Relaxed structures: I41/amd In2S3(001) on P-4m2 Ga2AsP(001) [zincblende (100)]

1 cell of In2S3(001) on 4 of Ga2AsP(001), with [010] along [010]; the film is strained by +2.4% and +2.4% in the plane and −2.9% along its normal. The learned potential PET-MAD placed the film on the substrate, for up to three pairs of terminations. DFT then relaxed up to 6 Å on each side of the interface, with the rest of the substrate held and the rest of the film rigid, and the same atoms of each slab alone.

The interface (16 As, 32 Ga, 24 In, 16 P and 36 S atoms), relaxed in r2SCAN+rVV10:
124
Lattice="0 7.8245 0 -7.8245 0 0 0 0 57.6" pbc="T T F"
Ga -5.868 0.003 6.968
Ga -1.956 3.915 6.968
As -3.592 0.006 7.081
As -0.322 0.004 7.086
As -7.504 3.918 7.081
As -4.234 3.916 7.086
Ga -3.911 1.96 8.612
Ga -0.001 1.961 8.609
Ga -7.823 5.872 8.612
Ga -3.913 5.873 8.609
P -5.869 1.95 9.986
P -1.954 1.963 9.986
P -5.866 5.875 9.986
P -1.957 5.862 9.986
Ga -5.868 0 11.317
Ga -1.956 0 11.317
Ga -5.868 3.912 11.317
Ga -1.956 3.912 11.317
As -3.912 0 12.756
As 0 0 12.756
As -3.912 3.912 12.756
As 0 3.912 12.756
Ga -3.912 1.956 14.195
Ga 0 1.956 14.195
Ga -3.912 5.868 14.195
Ga 0 5.868 14.195
P -5.868 1.956 15.536
P -1.956 1.956 15.536
P -5.868 5.868 15.536
P -1.956 5.868 15.536
Ga -5.868 0 16.878
Ga -1.956 0 16.878
Ga -5.868 3.912 16.878
Ga -1.956 3.912 16.878
As -3.912 0 18.317
As 0 0 18.317
As -3.912 3.912 18.317
As 0 3.912 18.317
Ga -3.912 1.956 19.756
Ga 0 1.956 19.756
Ga -3.912 5.868 19.756
Ga 0 5.868 19.756
P -5.868 1.956 21.098
P -1.956 1.956 21.098
P -5.868 5.868 21.098
P -1.956 5.868 21.098
Ga -1.958 0 22.449
Ga -5.866 3.912 22.447
Ga -1.958 3.912 22.426
Ga -5.868 7.822 22.428
As -7.81 0.002 23.871
As -3.897 3.905 23.875
As -0.014 3.919 23.866
As -3.928 7.816 23.877
Ga -3.911 1.948 25.314
Ga -7.819 1.965 25.3
Ga -3.913 5.858 25.318
Ga -0.006 5.871 25.309
P -1.944 1.836 26.629
P -5.872 2.037 26.639
P -5.878 5.779 26.635
P -1.955 5.901 26.648
In -2.004 3.844 28.126
Ga -5.85 3.907 28.064
In -5.832 7.816 28.107
Ga -1.969 7.778 28.05
S -0.121 0.117 29.449
S -3.77 0.219 29.415
S -4.054 4.168 29.443
S -7.704 3.758 29.458
In -0.002 5.854 30.828
S -5.798 1.874 31.849
S -2.021 1.964 31.859
S -2.147 5.811 31.995
S -5.688 5.87 32.007
In -3.853 0.117 32.078
In -3.971 3.684 32.082
In -7.821 1.933 33.379
S -3.912 4.007 34.55
S -3.912 7.68 34.549
In -5.71 5.843 34.643
In -2.114 5.843 34.644
S 0 4.08 34.739
S 0 7.608 34.738
S -6.061 5.843 37.224
S -1.763 5.843 37.224
In 0.001 0.134 37.318
In 0 3.728 37.319
S -5.986 1.931 37.414
S -1.838 1.931 37.413
In -3.911 5.843 38.491
S -3.913 0.054 39.918
S -0.001 0.054 39.933
In -5.868 1.93 39.926
In -1.957 1.93 39.926
S -3.912 3.807 39.916
S 0 3.806 39.933
In 0 5.843 41.359
S -5.75 1.931 42.439
S -2.075 1.931 42.438
In -3.912 0.133 42.533
In -3.912 3.729 42.531
S -5.676 5.843 42.627
S -2.149 5.843 42.627
S -3.913 4.08 45.111
S -3.913 7.607 45.113
In -6.029 5.843 45.207
In -1.797 5.843 45.207
S -0.001 4.004 45.302
S -0.001 7.682 45.302
In -3.913 1.931 46.379
S -6.012 1.932 47.656
S -1.813 1.931 47.653
In -7.823 3.968 47.833
In -0.001 7.719 47.833
S -5.923 5.846 47.864
S -1.901 5.843 47.863
In -3.912 5.845 49.422
In -5.862 1.933 50.163
In -1.964 1.935 50.161
S 0 0.194 50.338
S 0 3.674 50.339
S -3.912 0.219 50.668
S -3.915 3.645 50.671

The strained slab of I41/amd In2S3(001) alone (24 In and 36 S atoms), relaxed in r2SCAN+rVV10:
60
Lattice="0 7.8245 0 -7.8245 0 0 0 0 34.56" pbc="T T F"
S -7.821 0.216 6.537
S -7.821 3.637 6.538
S -3.909 0.189 6.862
S -3.909 3.664 6.862
In -5.869 1.927 7.033
In -1.95 1.927 7.032
In -7.822 5.839 7.785
S -5.811 5.838 9.341
S -2.008 5.838 9.34
In -3.91 3.95 9.373
In -3.91 7.726 9.372
S -5.734 1.926 9.549
S -2.086 1.926 9.548
In -7.822 1.927 10.863
S -3.911 4.003 11.902
S -3.911 7.675 11.902
In -5.709 5.839 11.996
In -2.113 5.839 11.996
S -7.823 4.075 12.091
S -7.823 7.603 12.09
S -6.059 5.838 14.576
S -1.762 5.839 14.576
In -7.823 0.13 14.67
In -7.823 3.723 14.671
S -5.985 1.926 14.766
S -1.836 1.926 14.766
In -3.91 5.838 15.843
S -3.911 0.05 17.27
S 0.001 0.05 17.285
In -5.867 1.925 17.279
In -1.956 1.926 17.278
S -7.823 3.801 17.286
S -3.911 3.802 17.269
In -7.823 5.838 18.712
S -5.748 1.926 19.791
S -2.073 1.926 19.791
In -3.91 0.129 19.885
In -3.911 3.724 19.884
S -5.674 5.838 19.98
S -2.148 5.838 19.979
S -3.912 4.076 22.463
S -3.912 7.602 22.465
In -6.028 5.839 22.559
In -1.796 5.838 22.559
S 0.001 4 22.654
S 0 7.678 22.655
In -3.911 1.927 23.731
S -6.011 1.928 25.008
S -1.812 1.926 25.006
In -7.822 3.963 25.186
S -5.922 5.841 25.216
S -1.9 5.838 25.215
In 0 7.714 25.186
In -3.911 5.84 26.774
In -5.861 1.928 27.515
In -1.962 1.93 27.513
S -7.823 0.189 27.691
S -7.823 3.67 27.691
S -3.91 0.214 28.021
S -3.914 3.64 28.023

The interface (16 As, 32 Ga, 24 In, 16 P and 36 S atoms), relaxed in r2SCAN+rVV10:
124
Lattice="0 7.8245 0 -7.8245 0 0 0 0 57.6" pbc="T T F"
Ga -3.915 1.956 6.92
Ga -0.003 5.868 6.92
P -6.097 1.96 7.037
P -1.734 1.958 7.034
P -5.646 5.87 7.034
P -2.185 5.872 7.037
Ga -5.87 0.002 8.463
Ga -1.961 0.001 8.466
Ga -5.873 3.914 8.466
Ga -1.958 3.914 8.463
As -0.003 0.003 9.925
As -3.916 3.915 9.925
As -0.002 3.91 9.927
As -3.914 7.822 9.927
Ga -3.912 1.956 11.35
Ga 0 1.956 11.35
Ga -3.912 5.868 11.35
Ga 0 5.868 11.35
P -5.868 1.956 12.692
P -1.956 1.956 12.692
P -5.868 5.868 12.692
P -1.956 5.868 12.692
Ga -5.868 0 14.033
Ga -1.956 0 14.033
Ga -5.868 3.912 14.033
Ga -1.956 3.912 14.033
As -3.912 0 15.472
As 0 0 15.472
As -3.912 3.912 15.472
As 0 3.912 15.472
Ga -3.912 1.956 16.911
Ga 0 1.956 16.911
Ga -3.912 5.868 16.911
Ga 0 5.868 16.911
P -5.868 1.956 18.253
P -1.956 1.956 18.253
P -5.868 5.868 18.253
P -1.956 5.868 18.253
Ga -5.868 0 19.594
Ga -1.956 0 19.594
Ga -5.868 3.912 19.594
Ga -1.956 3.912 19.594
As -3.912 0 21.033
As 0 0 21.033
As -3.912 3.912 21.033
As 0 3.912 21.033
Ga -3.912 1.954 22.463
Ga -0.002 1.956 22.478
Ga -3.91 5.868 22.476
Ga -0.001 5.868 22.461
P -1.97 1.947 23.814
P -5.857 1.96 23.809
P -5.88 5.876 23.803
P -1.942 5.861 23.812
Ga -5.864 3.924 25.142
Ga -5.875 0.005 25.151
Ga -1.956 3.904 25.156
Ga -1.956 7.814 25.16
As -7.824 0.011 26.591
As -7.813 3.782 26.57
As -3.917 3.983 26.581
As -3.922 7.733 26.577
In -3.871 1.941 28.144
Ga -0.011 1.894 28.092
Ga -3.898 5.857 28.106
In -0.057 5.782 28.166
S -5.987 2.067 29.49
S -1.81 2.192 29.454
S -5.752 5.713 29.5
S -2.103 6.132 29.484
In -5.871 7.807 30.872
S -3.841 3.828 31.889
S -0.066 3.919 31.9
S -3.732 0 32.05
S -0.194 7.765 32.037
In -1.896 2.071 32.12
In -2.017 5.637 32.123
In -5.865 3.886 33.419
S -1.956 1.808 34.59
S -1.956 5.96 34.591
In -3.755 7.796 34.684
In -0.159 7.796 34.685
S -5.869 1.736 34.779
S -5.869 6.033 34.78
S -7.632 7.796 37.265
S -4.105 7.796 37.265
In -5.868 2.087 37.359
In -5.869 5.681 37.36
S -7.707 3.884 37.455
S -4.031 3.884 37.455
In -1.956 7.796 38.532
S -5.87 2.007 39.974
S -1.957 2.007 39.959
In -3.913 3.883 39.967
In -0.001 3.883 39.967
S -5.869 5.759 39.974
S -1.957 5.76 39.957
In -5.869 7.796 41.4
S -3.794 3.884 42.48
S -0.119 3.884 42.479
In -1.956 2.086 42.574
In -1.957 5.682 42.572
S -3.72 7.796 42.668
S -0.193 7.796 42.668
S -1.957 1.735 45.154
S -1.957 6.034 45.152
In -7.666 7.796 45.248
In -4.073 7.796 45.248
S -5.87 1.811 45.343
S -5.87 5.957 45.343
In -1.957 3.884 46.42
S -7.683 3.884 47.694
S -4.056 3.885 47.697
In -5.87 1.847 47.874
In -5.868 5.921 47.874
S -7.77 7.796 47.904
S -3.967 7.799 47.905
In -1.957 7.798 49.463
In -3.907 3.886 50.204
In -0.008 3.888 50.202
S -5.869 2.147 50.379
S -5.869 5.627 50.38
S -1.956 2.172 50.709
S -1.96 5.598 50.712
